Relaxed structures: Pnma TiSi(110) on I4/mcm Ta5Ge3(110)

2 cells of TiSi(110) on 2 of Ta5Ge3(110), with [001] along [001]; the film is strained by +3.1% and −4.3% in the plane and +0.3% along its normal. The learned potential PET-MAD placed the film on the substrate, for up to three pairs of terminations. DFT then relaxed up to 6 Å on each side of the interface, with the rest of the substrate held and the rest of the film rigid, and the same atoms of each slab alone.

The interface (24 Ge, 32 Si, 40 Ta and 32 Ti atoms), relaxed in r2SCAN+rVV10:
128
Lattice="5.142 0 0 0 14.2526 0 0 0 40.32" pbc="T T F"
Ge 1.289 0 7.077
Ge 3.861 0.001 7.078
Ge 1.29 7.127 7.078
Ge 3.86 7.126 7.077
Ta 0.005 2.115 8.183
Ge 2.578 3.561 8.206
Ta 0.006 5.01 8.186
Ta 2.576 9.242 8.183
Ge 0.007 10.687 8.206
Ta 2.578 12.136 8.186
Ta 2.574 1.079 9.262
Ta 2.577 6.042 9.261
Ta 0.003 8.205 9.262
Ta 0.006 13.169 9.261
Ge 5.135 1.186 10.657
Ta 1.29 3.561 10.656
Ta 3.849 3.564 10.658
Ge 5.138 5.941 10.66
Ge 2.564 8.312 10.657
Ta 1.278 10.69 10.658
Ta 3.861 10.687 10.656
Ge 2.567 13.068 10.66
Ta 2.57 1.058 12.111
Ta 2.572 6.069 12.11
Ta 5.141 8.185 12.111
Ta 0.001 13.195 12.11
Ge 2.571 3.563 13.038
Ge 0 10.69 13.038
Ta 0 2.123 13.168
Ta 0 5.003 13.168
Ta 2.571 9.249 13.168
Ta 2.571 12.13 13.168
Ge 1.286 0 14.226
Ge 3.857 0 14.226
Ge 1.286 7.126 14.226
Ge 3.857 7.126 14.226
Ta 2.576 2.114 15.247
Ta 0 9.258 15.244
Ta 2.568 5.01 15.274
Ta 0.004 12.139 15.325
Ge 0.003 3.538 15.386
Ge 2.562 10.684 15.418
Ta 5.126 6.039 16.341
Ta 5.131 1.028 16.383
Ta 2.584 8.19 16.365
Ta 2.586 13.171 16.378
Ge 2.546 1.16 17.706
Ta 3.838 3.561 17.73
Ge 0.025 8.317 17.675
Ta 1.262 3.552 17.751
Ge 2.546 5.921 17.807
Ta 1.316 10.697 17.831
Ta 3.877 10.695 17.787
Ge 0.014 13.02 17.934
Ta 0.054 1.013 19.238
Ta 0.009 6.185 19.236
Ta 2.525 8.127 19.282
Ta 2.546 13.339 19.435
Ta 2.681 2.147 20.063
Ta 5.054 9.195 20.094
Ge 5.103 3.666 20.153
Ge 2.688 10.794 20.222
Ta 2.557 5.028 20.318
Ta 0.033 12.154 20.617
Si 3.848 7.06 21.422
Si 3.852 0.109 21.478
Ti 1.245 0.676 21.718
Ti 1.243 7.386 21.71
Si 1.549 3.26 22.117
Si 1.195 10.061 22.115
Ti 4.005 2.546 22.541
Ti 3.772 9.576 22.513
Ti 2.524 12.285 22.693
Ti 2.699 5.259 23.241
Si 0.062 4.703 23.296
Si 5.029 11.679 23.296
Si 2.607 0.413 23.739
Si 2.542 7.628 23.805
Ti 0.013 14.074 24.046
Ti 0.015 6.993 24.226
Ti 1.345 2.509 24.586
Ti 1.282 9.666 24.646
Si 3.987 1.858 25.019
Si 3.946 9.03 25.033
Si 1.393 12.094 25.193
Si 1.361 4.919 25.339
Ti 3.899 4.265 25.697
Ti 3.872 11.425 25.659
Ti 2.605 6.965 26.239
Ti 2.612 14.084 26.223
Si 5.087 6.299 26.627
Si 5.107 13.438 26.562
Si 2.527 2.246 26.889
Si 2.513 9.386 26.905
Ti 0.024 1.586 27.298
Ti 0.024 8.712 27.298
Ti 1.316 4.292 27.789
Ti 1.316 11.418 27.789
Si 3.973 3.614 28.198
Si 3.973 10.74 28.198
Si 1.398 6.687 28.46
Si 1.398 13.813 28.46
Ti 3.884 6.025 28.84
Ti 3.884 13.151 28.84
Ti 2.593 1.571 29.398
Ti 2.593 8.698 29.398
Si 5.126 0.917 29.778
Si 5.126 8.043 29.778
Si 2.492 3.961 30.014
Si 2.492 11.087 30.014
Ti 0.024 3.294 30.473
Ti 0.024 10.42 30.473
Ti 1.297 5.982 30.909
Ti 1.297 13.109 30.909
Si 3.916 5.345 31.279
Si 3.916 12.471 31.279
Si 1.363 1.171 31.884
Si 1.363 8.298 31.884
Ti 3.886 0.613 31.955
Ti 3.886 7.739 31.955
Ti 2.604 3.324 32.438
Ti 2.604 10.451 32.438
Si 5.087 2.636 33.072
Si 5.087 9.762 33.072
Ti 0.117 5.105 33.322
Si 2.687 5.777 33.279
Ti 0.117 12.232 33.322
Si 2.687 12.903 33.279

The strained slab of Pnma TiSi(110) alone (32 Si and 32 Ti atoms), relaxed in r2SCAN+rVV10:
64
Lattice="5.142 0 0 0 14.2526 0 0 0 25.6" pbc="T T F"
Ti 1.211 0.658 6.986
Si 3.776 7.082 7.042
Ti 1.211 7.784 6.987
Si 3.776 14.209 7.042
Si 1.401 3.122 7.249
Si 1.401 10.248 7.249
Ti 3.862 2.424 7.859
Ti 3.862 9.55 7.859
Si 5.112 4.573 8.437
Ti 2.592 5.142 8.364
Si 5.112 11.7 8.437
Ti 2.592 12.268 8.364
Si 2.563 0.42 9.039
Si 2.563 7.546 9.039
Ti 0.045 6.913 9.383
Ti 0.045 14.04 9.383
Ti 1.303 2.453 9.864
Ti 1.303 9.579 9.864
Si 3.966 1.81 10.312
Si 3.966 8.937 10.312
Si 1.333 4.848 10.546
Si 1.333 11.974 10.546
Ti 3.866 4.213 10.93
Ti 3.866 11.34 10.93
Ti 2.589 6.875 11.478
Ti 2.589 14.002 11.478
Si 5.08 6.229 11.852
Si 5.08 13.355 11.852
Si 2.504 2.174 12.156
Si 2.504 9.3 12.156
Ti 0.013 1.506 12.559
Ti 0.013 8.632 12.559
Ti 1.305 4.212 13.05
Ti 1.305 11.338 13.05
Si 3.963 3.534 13.459
Si 3.963 10.66 13.459
Si 1.388 6.607 13.722
Si 1.388 13.733 13.722
Ti 3.873 5.945 14.101
Ti 3.873 13.071 14.101
Ti 2.583 1.492 14.659
Ti 2.583 8.618 14.659
Si 5.116 0.837 15.039
Si 5.116 7.963 15.039
Si 2.482 3.881 15.275
Si 2.482 11.007 15.275
Ti 0.014 3.214 15.734
Ti 0.014 10.34 15.734
Ti 1.287 5.902 16.171
Ti 1.287 13.029 16.171
Si 3.905 5.265 16.54
Si 3.905 12.391 16.54
Si 1.352 1.091 17.145
Si 1.352 8.218 17.145
Ti 3.876 0.533 17.216
Ti 3.876 7.659 17.216
Ti 2.594 3.244 17.699
Ti 2.594 10.371 17.699
Si 5.077 2.556 18.333
Si 5.077 9.682 18.333
Si 2.676 5.697 18.541
Si 2.676 12.823 18.541
Ti 0.107 5.025 18.583
Ti 0.107 12.152 18.583

The interface (24 Ge, 32 Si, 40 Ta and 32 Ti atoms), relaxed in r2SCAN+rVV10:
128
Lattice="5.142 0 0 0 14.2526 0 0 0 40.32" pbc="T T F"
Ge 1.289 0 6.872
Ge 3.861 0.001 6.873
Ge 1.29 7.127 6.873
Ge 3.86 7.126 6.872
Ta 0.005 2.115 7.978
Ge 2.578 3.561 8
Ta 0.006 5.01 7.981
Ta 2.576 9.242 7.978
Ge 0.007 10.687 8
Ta 2.578 12.136 7.981
Ta 2.574 1.079 9.057
Ta 2.577 6.042 9.055
Ta 0.003 8.205 9.057
Ta 0.006 13.169 9.055
Ge 5.135 1.186 10.452
Ta 1.29 3.561 10.45
Ta 3.849 3.564 10.452
Ge 5.138 5.941 10.455
Ge 2.564 8.312 10.452
Ta 1.278 10.69 10.452
Ta 3.861 10.687 10.45
Ge 2.567 13.068 10.455
Ta 2.57 1.058 11.905
Ta 2.572 6.069 11.905
Ta 5.141 8.185 11.905
Ta 0.001 13.195 11.905
Ge 2.571 3.563 12.832
Ge 0 10.69 12.832
Ta 0 2.123 12.962
Ta 0 5.003 12.962
Ta 2.571 9.249 12.962
Ta 2.571 12.13 12.962
Ge 1.286 0 14.02
Ge 3.857 0 14.02
Ge 1.286 7.126 14.02
Ge 3.857 7.126 14.02
Ta 2.557 2.118 15.053
Ta 2.578 5.013 15.076
Ta 0.009 9.253 15.062
Ta 0.015 12.134 15.105
Ge 5.131 3.557 15.176
Ge 2.583 10.694 15.224
Ta 5.131 1.053 16.144
Ta 0.008 6.061 16.134
Ta 2.583 8.192 16.168
Ta 2.572 13.195 16.189
Ta 1.276 3.588 17.519
Ta 3.855 3.567 17.532
Ge 5.137 8.335 17.518
Ge 2.51 1.225 17.558
Ge 2.564 5.95 17.622
Ta 1.331 10.696 17.633
Ta 3.894 10.703 17.601
Ge 0 13.059 17.649
Ta 4.983 1.071 19.019
Ta 0.009 6.161 18.975
Ta 2.575 13.3 19.065
Ta 2.694 8.107 19.233
Ge 0.124 3.668 19.916
Ta 2.46 2.154 20.03
Ta 0.218 9.216 19.956
Ta 2.803 4.952 20.1
Ge 2.733 10.766 20.113
Ta 0.112 12.12 20.187
Si 1.026 0.166 21.051
Si 1.161 6.695 21.127
Ti 3.584 14.043 21.567
Ti 3.707 7.05 21.68
Ti 4.687 2.321 22.034
Si 1.813 8.789 22.125
Ti 4.274 9.615 22.258
Si 4.586 4.804 22.441
Si 2.179 1.684 22.507
Si 4.606 11.97 22.693
Ti 2.019 4.158 22.955
Ti 1.944 11.231 22.953
Ti 0.735 13.957 23.635
Ti 0.733 6.76 23.665
Si 3.242 6.106 24.013
Si 3.191 13.274 24.002
Si 0.68 2.114 24.289
Si 0.639 9.203 24.269
Ti 3.242 8.549 24.632
Ti 3.346 1.45 24.709
Ti 4.602 4.138 25.14
Ti 4.571 11.254 25.176
Si 2.107 3.509 25.541
Si 2.069 10.606 25.534
Si 4.644 6.541 25.874
Si 4.661 13.666 25.867
Ti 1.991 5.894 26.274
Ti 2.01 13.004 26.258
Ti 0.717 1.467 26.758
Ti 0.717 8.593 26.758
Si 3.206 0.787 27.166
Si 3.206 7.914 27.166
Si 0.636 3.85 27.446
Si 0.636 10.976 27.446
Ti 3.292 3.17 27.855
Ti 3.292 10.296 27.855
Ti 4.581 5.878 28.325
Ti 4.581 13.004 28.325
Si 2.099 5.204 28.73
Si 2.099 12.331 28.73
Si 4.682 1.14 29.012
Si 4.682 8.267 29.012
Ti 2.024 0.468 29.453
Ti 2.024 7.594 29.453
Ti 0.73 3.167 29.938
Ti 0.73 10.294 29.938
Si 3.26 2.5 30.305
Si 3.26 9.626 30.305
Si 0.656 5.58 30.582
Si 0.656 12.706 30.582
Ti 3.302 4.895 30.968
Ti 3.302 12.021 30.968
Ti 4.551 0.43 31.447
Ti 4.551 7.556 31.447
Si 2.022 6.895 32.054
Si 2.022 14.021 32.054
Ti 1.977 2.25 32.429
Si 4.579 2.751 32.396
Ti 1.977 9.376 32.429
Si 4.579 9.877 32.396
Ti 0.698 4.827 32.951
Ti 0.698 11.954 32.951
Si 3.271 4.375 33.517
Si 3.271 11.501 33.517

The strained slab of Pnma TiSi(110) alone (32 Si and 32 Ti atoms), relaxed in r2SCAN+rVV10:
64
Lattice="5.142 0 0 0 14.2526 0 0 0 25.6" pbc="T T F"
Si 0.795 0.26 6.563
Si 0.795 7.384 6.564
Ti 3.362 6.922 7.124
Ti 3.363 14.049 7.123
Ti 4.633 2.376 7.639
Ti 4.632 9.501 7.639
Si 2.101 1.882 7.688
Si 2.1 9.008 7.688
Si 4.697 4.854 8.033
Si 4.697 11.98 8.033
Ti 2.086 4.205 8.63
Ti 2.086 11.331 8.63
Ti 0.848 6.863 9.106
Ti 0.848 13.989 9.105
Si 3.335 6.182 9.499
Si 3.335 13.308 9.498
Si 0.781 2.147 9.776
Si 0.781 9.273 9.776
Ti 3.395 1.481 10.137
Ti 3.395 8.607 10.137
Ti 4.683 4.173 10.645
Ti 4.683 11.299 10.645
Si 2.194 3.512 11.084
Si 2.194 10.638 11.084
Si 4.756 6.593 11.352
Si 4.756 13.72 11.352
Ti 2.097 5.926 11.748
Ti 2.097 13.052 11.748
Ti 0.808 1.508 12.254
Ti 0.808 8.634 12.254
Si 3.297 0.829 12.662
Si 3.297 7.955 12.662
Si 0.727 3.891 12.942
Si 0.727 11.018 12.942
Ti 3.383 3.211 13.351
Ti 3.383 10.338 13.351
Ti 4.672 5.919 13.821
Ti 4.672 13.045 13.821
Si 2.19 5.245 14.226
Si 2.19 12.372 14.226
Si 4.773 1.181 14.508
Si 4.773 8.308 14.508
Ti 2.115 0.509 14.948
Ti 2.115 7.635 14.948
Ti 0.821 3.208 15.434
Ti 0.821 10.335 15.434
Si 3.351 2.541 15.8
Si 3.351 9.667 15.8
Si 0.747 5.621 16.078
Si 0.747 12.748 16.078
Ti 3.394 4.936 16.464
Ti 3.394 12.062 16.464
Ti 4.642 0.471 16.942
Ti 4.642 7.598 16.942
Si 2.113 6.936 17.55
Si 2.113 14.062 17.55
Ti 2.068 2.291 17.925
Si 4.67 2.792 17.891
Ti 2.068 9.417 17.925
Si 4.67 9.918 17.891
Ti 0.789 4.868 18.446
Ti 0.789 11.995 18.446
Si 3.362 4.416 19.012
Si 3.362 11.543 19.012

The interface (24 Ge, 32 Si, 40 Ta and 32 Ti atoms), relaxed in r2SCAN+rVV10:
128
Lattice="5.142 0 0 0 14.2526 0 0 0 40.32" pbc="T T F"
Ge 2.578 3.557 7.004
Ge 0.007 10.683 7.004
Ta 5.141 2.169 7.162
Ta 0.001 4.955 7.166
Ta 2.57 9.296 7.162
Ta 2.572 12.082 7.166
Ta 2.571 1.031 8.076
Ta 2.575 6.093 8.076
Ta 0 8.158 8.076
Ta 0.004 13.22 8.076
Ge 5.135 1.177 9.548
Ta 1.287 3.562 9.475
Ta 3.852 3.564 9.479
Ge 5.137 5.951 9.55
Ge 2.564 8.303 9.548
Ta 1.281 10.69 9.479
Ta 3.858 10.688 9.475
Ge 2.567 13.077 9.55
Ta 2.569 1.071 10.941
Ta 2.571 6.059 10.94
Ta 5.14 8.198 10.941
Ta 0 13.186 10.94
Ge 2.566 3.566 11.88
Ge 5.137 10.693 11.88
Ta 0 2.123 12.02
Ta 0 5.003 12.02
Ta 2.571 9.249 12.02
Ta 2.571 12.13 12.02
Ge 1.286 0 13.078
Ge 3.857 0 13.078
Ge 1.286 7.126 13.078
Ge 3.857 7.126 13.078
Ta 2.571 2.123 14.136
Ta 2.571 5.003 14.136
Ta 0 9.249 14.136
Ta 0 12.13 14.136
Ge 0 3.563 14.266
Ge 2.571 10.69 14.266
Ta 5.131 1.063 15.214
Ta 5.14 6.047 15.224
Ta 2.58 8.164 15.215
Ta 2.576 13.183 15.194
Ge 2.542 1.183 16.594
Ta 3.829 3.561 16.637
Ge 0.045 8.283 16.599
Ta 1.322 10.688 16.631
Ta 3.897 10.676 16.587
Ta 1.25 3.567 16.688
Ge 2.555 5.911 16.725
Ge 0.028 13.063 16.658
Ta 2.599 13.224 18.025
Ta 5.102 1.04 18.125
Ta 2.646 8.17 18.057
Ta 5.123 6.132 18.191
Ta 0.039 9.275 18.999
Ge 2.663 10.743 19.024
Ta 2.54 2.073 19.056
Ge 5.039 3.622 19.078
Ta 5.128 12.124 19.16
Ta 2.585 5.001 19.357
Ge 1.372 7.293 20.243
Ge 1.319 14.152 20.218
Ge 3.813 0.005 20.316
Ge 3.877 7.343 20.345
Si 1.384 3.125 21.066
Si 1.078 10.547 21.056
Ti 3.923 2.701 21.405
Ti 3.787 9.886 21.418
Ti 0.095 5.387 21.651
Ti 0.017 12.662 22.047
Si 2.709 4.787 22.147
Si 2.643 11.963 22.247
Si 0.118 7.91 22.516
Si 0.161 0.853 22.557
Ti 2.631 7.216 22.832
Ti 2.646 0.108 22.933
Ti 1.291 9.907 23.512
Ti 1.345 2.826 23.552
Si 3.82 2.125 23.886
Si 3.791 9.217 23.876
Si 1.236 5.248 24.056
Si 1.28 12.328 24.18
Ti 3.897 4.553 24.496
Ti 3.889 11.654 24.548
Ti 0.053 0.12 25.034
Ti 0.028 7.237 25.035
Si 2.675 6.586 25.401
Si 2.707 13.711 25.448
Si 0.105 2.533 25.747
Si 0.095 9.641 25.741
Ti 2.599 1.866 26.135
Ti 2.591 8.986 26.137
Ti 1.311 4.571 26.628
Ti 1.311 11.697 26.628
Si 3.8 3.892 27.036
Si 3.8 11.018 27.036
Si 1.23 6.955 27.316
Si 1.23 14.081 27.316
Ti 3.886 6.275 27.725
Ti 3.886 13.401 27.725
Ti 0.033 1.856 28.195
Ti 0.033 8.982 28.195
Si 2.693 1.183 28.6
Si 2.693 8.309 28.6
Si 0.134 4.245 28.882
Si 0.134 11.371 28.882
Ti 2.618 3.572 29.322
Ti 2.618 10.698 29.322
Ti 1.324 6.272 29.808
Ti 1.324 13.398 29.808
Si 3.854 5.604 30.174
Si 3.854 12.731 30.174
Si 1.25 1.558 30.452
Si 1.25 8.685 30.452
Ti 3.896 0.873 30.838
Ti 3.896 8 30.838
Ti 0.003 3.535 31.316
Ti 0.003 10.661 31.316
Si 2.616 2.873 31.924
Si 2.616 9.999 31.924
Ti 2.571 5.354 32.299
Si 0.03 5.855 32.265
Ti 2.571 12.48 32.299
Si 0.03 12.982 32.265
Ti 1.292 0.806 32.82
Ti 1.292 7.932 32.82
Si 3.865 0.353 33.387
Si 3.865 7.48 33.387
